Relaxed point defects in SrSnN2 (I-42d)

Each is one defect in a periodic cell, named by the atoms that it adds and removes. Nearby atoms may have rearranged, and its site needn't be the most stable one. Unless it was free, the lattice is the bulk crystal's, which may come from another functional.

One N vacancy (N23Sn12Sr12, charge +3), relaxed in r2SCAN:
47
Lattice="-5.9265 0 7.7416 -5.9265 0 -7.7416 -2.9633 -8.8898 -3.8708" pbc="T T T"
N -7.444 -4.098 -8.656
Sn -8.882 -8.832 -7.793
Sr -5.887 -0.063 -7.601
Sr -5.926 -5.843 -7.474
N -7.789 -7.501 -6.661
Sn -8.86 -5.938 -5.832
Sr -6.057 -2.889 -5.773
N -4.579 -0.785 -5.298
N -10.43 -7.069 -4.921
N -7.333 -4.889 -4.933
N -4.365 -7.04 -4.735
Sr -8.813 -8.868 -4.048
Sn -11.648 -5.733 -4.044
Sr -8.915 -3.054 -3.902
Sn -5.924 -5.97 -3.846
Sr -3.167 -3.029 -3.825
N -6.92 -1.597 -3.179
N -7.049 -7.428 -2.91
N -10.74 -4.456 -2.798
N -4.897 -4.558 -2.728
Sr -8.867 -0.089 -2.174
Sr -2.944 -5.898 -2.084
Sn -5.919 -8.881 -1.969
Sn -11.945 -2.968 -1.931
Sn -5.992 -2.984 -1.939
Sr -8.865 -5.969 -1.848
Sr -2.851 -0.045 -1.801
N -4.398 -7.775 -1.062
N -4.435 -1.922 -1.091
N -7.492 -4.018 -0.968
N -10.422 -1.853 -1.044
N -10.41 -7.74 -0.83
Sr -5.86 -5.871 -0.135
Sn -8.836 -8.883 0.043
Sn -3.034 -2.99 0.004
Sn -8.969 -2.935 -0.02
N -7.751 -1.435 0.822
N -1.921 -1.423 0.799
N -7.771 -7.336 0.925
N -4.104 -4.386 1.173
N -9.922 -4.297 1.237
Sn -8.89 -5.95 1.977
Sr -5.996 -2.834 2.013
Sn -8.636 -0.165 2.094
N -4.382 -1.069 2.969
N -7.562 -5.037 3.317
N -7.057 -1.575 4.612

Sn in place of one Sr atom (N24Sn13Sr11, charge +2), loosely relaxed in r2SCAN:
48
Lattice="-5.9265 0 7.7416 -5.9265 0 -7.7416 -2.9633 -8.8898 -3.8708" pbc="T T T"
Sn -8.978 -8.751 -10.899
N -10.105 -7.845 -9.08
N -7.381 -4.026 -8.557
Sn -8.926 -8.879 -7.669
Sr -5.972 -5.954 -7.643
N -7.788 -7.507 -6.628
Sr -6.036 -3 -6.14
Sn -8.85 -5.905 -5.796
Sr -12.129 -8.878 -5.596
N -4.771 -0.972 -5.223
N -10.452 -6.97 -4.988
N -7.27 -4.884 -4.927
N -4.115 -7.109 -4.435
Sr -8.911 -8.846 -4.059
Sr -3.191 -2.885 -3.99
Sn -11.823 -5.891 -3.901
Sn -5.878 -5.936 -3.797
Sr -8.881 -3.051 -3.841
N -12.986 -7.588 -3.144
N -7.051 -7.374 -2.886
N -10.78 -4.496 -2.75
N -7.111 -1.397 -2.811
N -4.89 -4.457 -2.745
Sr -2.834 -5.749 -2.17
Sn -5.974 -8.838 -1.933
Sn -11.929 -2.943 -1.921
Sn -6.007 -2.919 -1.905
Sr -8.895 -5.97 -1.707
Sr -2.711 -0.023 -1.725
N -4.401 -1.844 -1.121
N -10.478 -7.83 -0.912
N -7.451 -4.016 -0.909
N -10.633 -1.856 -0.688
Sr -5.785 -5.874 -0.084
Sn -3.018 -2.93 -0.05
Sn -8.964 -2.975 0.067
N -1.877 -1.202 0.687
N -7.804 -7.315 0.761
N -7.833 -1.478 0.955
N -9.97 -4.515 1.095
N -4.014 -4.3 1.143
Sn -8.913 -0.021 1.906
Sn -8.802 -5.987 2.002
Sr -6.018 -2.908 2.064
N -4.37 -1.096 2.958
N -7.485 -4.811 3.089
Sn -5.94 -0.017 3.834
N -7.037 -1.597 4.626
